Relaxed structures: amorphous Sb38As6Se36Te20

A learned potential made each cell by melting and quenching, and DFT then relaxed it at 0 K.

A cell of the glass, with its volume free (6 As, 38 Sb, 36 Se and 20 Te atoms), relaxed in r2SCAN+rVV10:
100
Lattice="14.7812 0 0 0 14.7812 0 0 0 14.7812" pbc="T T T"
Te 3.18 12.31 0.03
Se 4.122 6.041 0.363
Se 11.396 0.659 0.813
Sb 11.765 7.478 1.1
Sb 10.878 12.844 1.074
Se 7.267 6.948 1.728
Sb 0.498 9.105 1.689
Sb 3.173 4.123 1.857
Te 14.584 11.909 1.868
Te 6.003 2.868 2.127
Sb 13.6 0.496 2.199
Sb 10.097 4.147 2.188
Te 0.51 5.552 2.201
Te 10.072 9.463 2.269
Te 2.392 0.74 2.587
Se 6.319 10.682 2.92
Sb 4.503 13.646 2.884
Sb 5.315 8.216 2.971
As 9.754 1.661 3.299
Sb 13.511 3.296 3.334
Sb 7.544 4.936 3.433
Se 13.574 8.499 3.557
Sb 12.148 10.718 3.892
Te 8.529 13.318 4.043
Se 3.899 5.013 4.225
Se 11.371 5.413 4.18
Sb 0.839 13.122 4.239
Se 3.13 11.914 4.262
Te 11.967 1.026 4.619
Se 2.288 8.644 4.652
Sb 9.585 7.216 4.793
Se 5.099 0.659 4.925
Sb 1.595 5.937 4.938
Se 0.606 2.979 5.142
Sb 7.665 10.814 5.153
Se 6.243 7.789 5.363
Te 8.633 2.507 5.537
Se 14.262 11.553 5.906
Te 11.278 9.072 6.058
Sb 7.298 14.746 6.178
Sb 0.288 9.121 6.361
Sb 4.275 8.806 6.83
Te 5.689 12.027 6.92
Sb 3.58 1.751 7.157
Se 9.372 6.082 7.166
Sb 13.982 3.283 7.435
Se 6.093 4.527 7.559
Se 13.479 5.858 7.622
Te 2.076 14.165 7.643
Te 3.156 6.412 7.782
Sb 10.09 14.319 7.937
Se 9.682 11.802 8.099
Se 12.657 13.934 8.232
Se 1.722 10.213 8.266
Sb 9.244 8.215 8.542
As 6.511 8.743 8.741
Sb 7.605 2.828 8.899
Se 12.737 9.67 8.937
Te 5.505 0.858 9.045
Te 1.605 3.278 8.981
As 0.283 6.427 9.394
Sb 6.718 11.32 9.517
As 5.08 5.202 9.642
Sb 0.688 0.379 9.946
Sb 11.964 12.007 9.894
Se 11.881 3.087 10.089
Sb 0.257 9.056 10.114
Te 9.209 0.08 10.635
Se 9.575 6.661 10.567
Se 4.227 11.313 10.748
Te 0.129 12.379 10.844
Sb 3.31 8.394 10.944
Se 7.063 4.119 11.038
Sb 6.028 7.437 10.969
Se 2.823 0.172 11.479
Se 9.245 10.378 11.513
As 11.362 1.228 11.586
Se 2.798 5.781 11.587
Te 13.713 6.214 11.673
Sb 14.092 3.424 11.786
Sb 3.535 2.723 11.856
Sb 10.994 8.363 11.876
Sb 10.215 3.405 12.666
Sb 5.336 12.237 12.96
Te 11.905 12.32 13.253
Se 2.655 9.024 13.381
Se 5.297 1.609 13.478
As 14.519 12.459 13.517
Se 1.681 3.175 13.667
Sb 1.891 6.547 13.863
Se 9.996 7.14 13.936
Se 6.056 9.932 13.895
Se 14.602 0.053 13.964
Sb 8.623 10.315 14.095
Te 12.583 3.81 14.212
Sb 6.609 3.729 14.271
Sb 2.42 0.345 14.403
Se 13.523 8.865 14.527
Se 8.78 2.321 14.642
Se 8.555 12.899 14.667

A cell of the glass, with its volume free (6 As, 38 Sb, 36 Se and 20 Te atoms), relaxed in r2SCAN+rVV10:
100
Lattice="14.7594 0 0 0 14.7594 0 0 0 14.7594" pbc="T T T"
Te 0.731 5.069 0.24
Sb 2.346 11.194 0.359
Sb 10.268 0.578 0.627
Se 5.194 6.127 0.636
Sb 14.285 14.23 0.614
Sb 10.592 4.431 0.689
Sb 6.543 10.007 0.679
Sb 3.806 0.2 0.973
Sb 2.79 7.313 1.027
Se 11.726 6.723 1.215
Te 0.184 9.297 1.31
Se 12.613 2.962 1.669
Te 11.615 10.783 1.754
Te 6.409 14 1.844
Se 4.342 9.562 2.032
Se 2.207 12.984 2.316
Se 8.163 8.851 2.401
Se 4.319 3.035 2.871
Se 8.866 4.734 2.985
Sb 0.127 5.521 3.041
Se 12.019 14.363 2.982
As 0.718 2.898 3.298
Sb 10.098 12.622 3.307
Se 2.563 6.231 3.502
Sb 13.843 10.743 3.508
Sb 10.351 6.658 3.722
Sb 6.312 7.71 3.85
Sb 6.505 2.152 3.967
Sb 11.653 2.173 3.961
Sb 4.071 11.529 4.404
As 5.841 14.378 4.402
As 2.712 3.193 4.739
Sb 0.404 14.681 4.694
Se 12.985 8.687 4.892
Te 2.049 9.624 4.96
As 14.047 2.274 5.238
Se 6.187 9.918 5.32
Se 8.06 14.16 5.258
Te 11.927 5.017 5.483
Se 2.677 0.914 5.6
Sb 10.63 9.743 5.644
Se 11.344 12.205 5.625
Te 8.223 6.974 6.005
Sb 9.223 4.117 6.409
Te 6.177 2.926 6.72
Se 4.557 6.472 6.735
Se 3.768 12.766 6.76
Te 0.982 4.764 7.102
Te 14.283 13.333 7.082
Sb 1.765 10.946 7.43
Te 10.24 1.252 7.452
Sb 5.872 8.54 7.642
Sb 7.433 0.545 7.73
Te 14.386 8.849 8.007
Se 10.535 9.341 8.219
Se 7.237 11.661 8.215
Sb 2.563 6.687 8.435
Sb 13.457 5.594 8.574
Se 9.638 4.919 8.876
Se 3.688 9.459 8.951
Sb 1.277 14.498 8.962
Se 13.186 3.011 9.093
Sb 12.325 11.061 9.139
Sb 4.885 12.151 9.412
Se 4.845 0.045 9.925
Sb 10.234 2.619 9.947
Se 7.519 2.229 10.099
Te 7.689 7.693 10.228
Se 1.787 12.256 10.198
Sb 8.35 10.628 10.349
Te 4.384 5.457 10.488
Te 10.503 12.982 10.622
Sb 0.454 9.085 10.713
Se 14.125 0.074 10.798
Se 2.21 2.617 10.772
Te 0.364 6.199 11.035
Sb 14.44 2.619 11.413
Se 12.751 9.807 11.379
Sb 6.83 0.183 11.623
Sb 4.813 8.382 11.639
Sb 10.011 7.723 11.904
Te 6.125 11.282 11.999
As 2.846 4.417 12.265
Se 7.475 4.786 12.449
Sb 1.9 14.222 12.403
Te 11.852 4.601 12.767
Se 2.673 8.655 13.119
Se 9.208 1.748 13.238
Sb 11.198 11.935 13.198
Te 5.075 1.861 13.255
Se 9.418 9.85 13.312
Se 0.294 12.387 13.577
Sb 13.491 6.645 13.701
Se 12.254 0.081 13.76
Se 4.035 13.191 13.789
Sb 8.569 6.506 14.029
As 6.197 7.746 13.983
Se 1.117 1.249 14.357
Sb 7.329 3.107 14.416
Te 8.949 12.91 14.688

A cell of the glass, with its volume free (6 As, 38 Sb, 36 Se and 20 Te atoms), relaxed in r2SCAN+rVV10:
100
Lattice="14.7132 0 0 0 14.7132 0 0 0 14.7132" pbc="T T T"
Se 2.212 2.868 0.428
Te 12.282 3.203 0.411
Se 2.598 6.532 0.424
Sb 2.278 0.208 0.753
Sb 3.657 8.806 0.824
Sb 12.54 0.208 1.038
Se 9.329 10.464 1.002
Se 5.743 11.392 1.213
Se 12.909 12.139 1.324
Se 5.201 1.616 1.796
Sb 4.968 4.338 1.83
Sb 7.967 12.555 1.874
Te 12.554 8.787 2
Sb 7.79 1.591 2.124
Sb 9.962 7.672 2.149
Te 6.169 7.619 2.196
Te 7.754 4.407 2.347
Sb 0.315 12.501 2.662
Se 10.549 0.199 2.809
Te 0.388 5.371 2.816
Te 14.593 0.683 3.008
Se 2.283 9.078 3.032
Sb 12.915 3.613 3.09
Se 11.037 5.55 3.648
As 11.739 10.693 3.675
As 4.029 10.521 3.985
Te 4.022 14.168 4.355
As 14.048 10.761 4.585
Se 7.429 0.858 4.676
Sb 13.005 7.048 4.651
Sb 4.915 2.13 4.9
Sb 5.704 8.607 4.89
Se 4.142 5.655 4.984
Te 7.495 10.811 5.097
Sb 11.75 14.617 5.111
Se 1.981 2.529 5.303
Sb 1.577 5.156 5.561
Te 10.992 8.984 5.731
Se 9.907 13.082 6.01
Se 11.063 2.228 6.055
Sb 2.033 13.33 6.178
Se 7.473 5.976 6.311
As 3.391 10.997 6.331
Sb 8.541 2.354 6.744
Te 13.154 4.932 6.722
Te 0.861 8.264 6.674
Se 13.654 11.878 6.675
Sb 5.745 12.395 6.67
Sb 5.065 5.679 7.449
Se 5.215 2.275 7.485
Te 14.341 0.87 7.72
Sb 2.465 2.316 7.913
Se 4.742 8.329 7.859
Sb 8.648 14.366 7.926
Sb 12.938 9.749 8.033
Sb 9.218 6.484 8.18
Se 2.204 4.964 8.465
Se 2.993 13.762 8.609
Sb 14.614 6.384 8.751
Sb 2.527 9.374 8.841
Se 6.696 11.079 8.776
Sb 12.329 2.295 9.241
Te 10.449 10.801 9.348
Se 10.747 14.649 9.431
Te 9.404 3.959 9.471
Se 14.398 11.189 10.044
Te 7.536 7.675 10.122
Sb 0.779 14.348 10.05
Se 11.799 7.348 10.516
Se 7.4 0.407 10.607
Se 5.5 4.235 10.614
Se 13.937 4.304 10.686
Se 1.801 7.668 10.696
Sb 5.638 12.421 10.7
Se 2.104 1.721 11.001
Sb 12.211 12.067 11.241
Se 12.938 0.92 11.481
Se 4.079 10.442 11.458
Sb 9.465 1.447 11.735
Sb 7.565 5.315 11.82
Sb 10.095 8.929 11.757
Sb 5.584 1.923 12.005
Sb 14.358 8.806 12.104
Sb 12.051 5.385 12.275
Sb 2.259 12.166 12.259
Te 7.829 11.651 12.45
Sb 0.125 2.296 12.699
Sb 3.572 5.713 12.744
Se 12.008 10.313 13.152
Se 7.611 2.671 13.448
Se 5.886 6.571 13.494
Te 4.175 13.778 13.588
Se 10.118 14.304 13.57
Se 0.303 14.47 13.813
Te 14.05 6.535 13.881
As 4.278 3.502 14.084
Te 1.158 10.265 14.113
As 7.856 13.732 14.074
Te 9.602 6.937 14.153
Sb 7.109 9.526 14.647

A cell of the glass, with its volume free (6 As, 38 Sb, 36 Se and 20 Te atoms), relaxed in r2SCAN+rVV10:
100
Lattice="14.7724 0 0 0 14.7724 0 0 0 14.7724" pbc="T T T"
Sb 4.445 7.721 0.065
Se 10.638 7.64 0.64
Te 2.603 5.75 0.858
Se 11.156 11.679 0.982
Sb 0.315 8.733 1.079
Sb 14.602 2.313 1.599
Se 7.059 6.117 1.819
Sb 0.084 11.517 1.819
Sb 8.698 12.15 1.891
As 6.804 0.556 2.016
Sb 8.477 8.328 1.965
Se 12.022 2.487 2.339
Sb 12.195 5.099 2.31
As 2.594 12.208 2.335
As 9.201 14.732 2.449
Se 7.01 2.908 2.481
Se 5.218 9.285 2.571
Te 3.341 1.103 3.08
Te 12.667 8.655 3.237
Se 1.812 8.209 3.296
Se 14.18 14.593 3.312
Sb 12.135 11.484 3.447
Sb 5.413 6.915 3.716
Se 5.906 12.436 3.999
Te 10.007 5.873 4.074
Sb 3.24 10.291 4.106
Te 14.283 5.191 4.205
Sb 8.974 2.849 4.323
Te 9.4 11.034 4.348
Sb 5.918 0.216 4.525
Te 3.477 3.524 4.514
Sb 1.886 13.753 4.548
Te 8.985 14.733 5.058
Sb 13.638 1.303 5.335
Sb 14.59 8.105 5.259
Te 0.266 11.138 5.453
Se 7.012 7.776 5.556
Se 7.27 3.561 6.16
As 5.414 11.461 6.221
Te 3.163 6.448 6.349
Sb 11.585 5.482 6.41
Se 11.105 2.889 6.717
Sb 1.709 3.491 6.725
Se 1.038 0.928 6.794
Te 3.733 13.295 6.95
Se 12.53 14.224 6.884
Se 12.228 8.506 7.004
Sb 11.616 11.048 7.425
Sb 5.714 6.668 7.582
Te 7.702 12.101 7.583
Se 9.7 6.052 8.149
Sb 14.344 11.876 8.08
Sb 8.985 3.541 8.156
Se 14.495 5.95 8.214
Sb 3.822 2.7 8.505
Te 4.897 9.127 8.794
As 12.672 0.813 8.912
Se 6.644 0.991 8.89
Sb 7.732 9.67 9.104
Sb 1.981 6.832 9.217
Se 0.309 9.617 9.285
Sb 13.106 7.868 9.475
Te 10.27 14.752 9.666
Se 3.761 4.938 9.843
Te 10.861 10.554 10.031
Sb 7.25 13.691 10.245
Sb 2.088 1.03 10.264
Se 4.758 12.854 10.299
Se 13.724 14.168 10.631
Se 0.605 3.08 10.678
Se 7.626 4.487 10.751
Sb 5.837 2.484 11.203
Se 11.941 4.188 11.233
Se 7.571 10.637 11.528
Se 9.88 7.129 11.724
Te 0.477 6.655 11.907
Sb 11.511 13.335 11.857
Sb 9.637 2.27 12.032
Sb 4.99 10.998 12.077
Se 4.367 7.095 12.204
Sb 1.461 9.3 12.167
Te 1.73 12.632 12.365
Se 3.489 1.3 12.514
Sb 13.643 2.319 12.596
Te 7.313 0.699 12.832
Sb 3.042 4.923 12.908
As 11.285 5.616 13.04
Sb 7.17 5.697 13.017
Se 13.876 9.834 13.184
Sb 9.958 9.178 13.414
Se 5.47 3.824 13.738
Te 11.041 0.58 13.866
Sb 14.143 12.486 13.942
Se 5.478 12.562 14.105
Sb 3.289 14.031 14.239
Te 9.365 4.112 14.306
Se 14.259 4.124 14.385
Se 0.239 0.535 14.506
Se 7.584 9.307 14.461
Se 2.62 9.648 14.638

A cell of the glass, with its volume free (6 As, 38 Sb, 36 Se and 20 Te atoms), relaxed in r2SCAN+rVV10:
100
Lattice="14.6972 0 0 0 14.6972 0 0 0 14.6972" pbc="T T T"
Se 14.115 5.269 0.105
Se 8.702 13.632 0.05
Sb 7.746 10.146 0.643
Se 2.644 0.483 0.808
Te 6.614 1.933 1.039
Sb 13.927 2.824 1.139
Te 4.329 8.606 1.089
Sb 13.61 8.362 1.186
Se 13.877 10.915 1.198
As 11.666 0.006 1.417
Sb 10.081 11.782 1.367
Te 9.265 5.155 1.653
Sb 3.849 2.501 1.894
Sb 2.231 6.018 1.898
Se 11.151 8.56 2.048
Se 5.273 12.268 2.14
Se 13.852 0.18 2.356
Sb 3.006 10.796 2.525
Se 1.246 3.672 2.8
Sb 7.334 14.656 2.928
As 12.154 3.356 3.194
Te 7.711 8.84 3.161
As 10.598 6.655 3.445
Sb 7.705 3.887 3.635
Se 4.209 5.789 3.587
Se 12.816 5.599 3.687
Se 9.035 1.679 3.994
Te 1.043 8.332 3.998
Te 1.478 13.34 4.076
Te 8.282 11.155 4.617
Sb 13.658 1.748 4.822
Se 4.261 10.337 4.856
Se 13.08 10.989 4.957
Se 11.805 14.541 5.01
Te 5.396 0.058 5.115
Sb 3.472 2.16 5.389
Sb 3.022 7.089 5.564
Se 10.88 8.389 5.842
Te 9.564 4.696 5.884
Sb 3.362 12.508 6.044
Se 6.805 7.639 6.155
Sb 14.246 12.944 6.176
Se 1.684 4.873 6.258
Se 5.541 3.385 6.513
Sb 10.719 10.906 6.484
Se 8.434 13.682 6.75
Sb 14.468 9.152 6.886
Sb 10.369 0.801 6.981
Sb 6.481 10.134 7.014
Se 12.756 2.594 7.298
Sb 9.059 7.159 7.329
Se 2.541 0.745 7.362
Se 13.101 6.18 7.507
Se 1.198 11.298 7.596
Sb 4.798 5.314 8.098
Sb 8.261 3.193 8.274
Se 5.572 12.841 8.504
Sb 0.672 5.498 8.593
Te 1.752 8.07 8.822
Te 8.741 10.156 8.787
Sb 4.786 0.983 8.949
Sb 0.085 2.291 8.876
Te 12.375 9.726 8.926
Se 11.062 14.212 9.148
Se 7.146 5.348 9.242
Se 5.107 9.111 9.3
Sb 8.649 13.062 9.337
Se 0.154 14.446 9.623
Sb 11.616 6.211 9.671
Te 10.376 3.702 10.068
Te 3.761 3.638 10.211
Sb 4.301 11.495 10.297
Sb 12.838 12.032 10.46
Te 7.455 1.323 10.735
Sb 13.198 2.59 11.272
Sb 6.961 8.63 11.338
As 13.484 5.272 11.361
Te 3.925 14.629 11.478
Sb 14.413 8.467 11.658
Te 10.295 11.566 11.774
Se 14.688 11.004 12.022
Sb 1.103 14.624 12.05
Te 6.368 11.282 12.281
Sb 5.763 2.901 12.364
Se 5.007 7.199 12.385
Se 0.872 2.459 12.479
Se 7.672 4.585 12.851
Sb 10.355 14.498 12.872
Sb 3.435 9.619 13.293
Se 12.348 8.295 13.433
Sb 11.952 5.598 13.521
Se 1.392 7.97 13.599
Se 8.483 8.083 13.83
As 12.625 13.763 14.045
As 12.054 11.367 14.263
Se 2.434 11.971 14.367
Te 3.681 4.466 14.547
Sb 6.49 6.301 14.451
Te 11.022 2.21 14.669
Sb 4.525 13.491 14.693

A cell of the glass, with its volume free (6 As, 38 Sb, 36 Se and 20 Te atoms), relaxed in r2SCAN+rVV10:
100
Lattice="14.8 0 0 0 14.8 0 0 0 14.8" pbc="T T T"
Se 10.274 5.73 0.219
Sb 3.882 1.131 0.573
Te 1.027 1.479 0.607
Sb 2.48 8.46 0.927
Se 9.501 9.309 0.879
Se 0.578 11.718 0.86
Te 4.463 6.426 1.206
Se 7.386 0.308 1.356
Sb 7.355 7.836 1.372
Sb 10.563 3.469 1.572
As 14.081 5.421 1.581
Sb 12.767 13.938 1.75
As 6.169 10.246 1.929
Se 11.928 11.476 2.049
Sb 9.329 11.633 2.038
Te 13.82 7.968 2.138
Sb 2.516 4.245 2.441
Se 8.433 4.08 2.987
Te 3.781 9.914 2.98
Te 3.445 14.353 2.984
As 12.419 4.579 3.229
Sb 6.213 13.633 3.28
Se 4.804 3.301 3.37
Te 10.839 0.365 3.465
Sb 11.437 7.038 3.818
Se 7.733 7.34 3.905
Te 14.536 13.671 3.905
Se 2.468 6.365 4.003
Se 1.209 2.674 4.217
Sb 6.923 9.76 4.53
Se 9.209 11.041 4.591
Se 6.906 0.691 4.957
Sb 3.429 1.669 5.253
Sb 9.323 3.425 5.316
Sb 5.287 5.315 5.301
Sb 12.842 0.44 5.506
As 13.513 6.951 5.525
Sb 0.57 8.881 5.48
Te 4.753 12.34 5.822
Sb 1.139 5.089 5.938
Sb 12.455 11.249 5.999
Se 10.15 5.838 6.056
Se 7.032 3.7 6.563
Se 1.378 0.38 6.698
Se 5.86 7.79 7
Se 0.031 10.921 7.039
Sb 6.729 13.894 7.054
Te 3.575 4.087 7.258
Se 11.963 13.478 7.253
Se 1.525 7.413 7.431
Se 13.665 3.958 7.726
Sb 12.28 6.298 7.87
Te 11.357 9.489 7.942
Sb 3.759 9.196 8.093
Sb 8.562 10.402 8.232
Sb 2.81 13.611 8.159
Te 4.936 0.701 8.628
Te 10.224 2.07 8.589
Te 5.571 11.43 9
Sb 8.921 4.567 9.129
Sb 14.259 0.794 9.213
Sb 6.394 6.851 9.415
Se 8.438 8.459 9.921
Se 1.714 10.353 9.866
As 14.39 3.461 9.962
Te 9.535 12.278 10.134
Sb 1.297 5.621 10.309
Se 13.79 6.809 10.313
Se 4.214 7.929 10.306
Se 1.395 14.334 10.373
Sb 8.239 0.997 10.595
Se 7.051 3.4 10.674
Sb 13.726 9.554 10.741
Se 10.4 5.497 11.058
Sb 11.793 2.832 11.286
Se 12.932 0.418 11.409
Te 5.388 11.458 11.736
Sb 4.214 14.482 11.79
Sb 2.41 10.783 12.306
Se 3.62 2.248 12.417
Te 11.345 8.82 12.428
Sb 9.093 10.653 12.411
Te 13.171 12.144 12.388
Sb 1.01 2.411 12.712
Te 6.925 7.031 12.676
Se 6.508 0.551 12.799
Te 9.747 1.588 12.934
Se 0.4 8.908 12.904
Sb 8.522 4.54 12.969
Te 1.275 5.226 13.133
Sb 0.828 13.142 13.535
As 5.073 5.368 13.621
Se 12.845 3.116 13.807
Se 3.972 9.284 13.781
Se 9.675 12.873 13.767
Sb 12.809 5.693 13.999
Sb 7.121 13.274 14.335
Se 3.822 13.546 14.309
Sb 13.333 10.171 14.492
Se 6.466 3.802 14.707
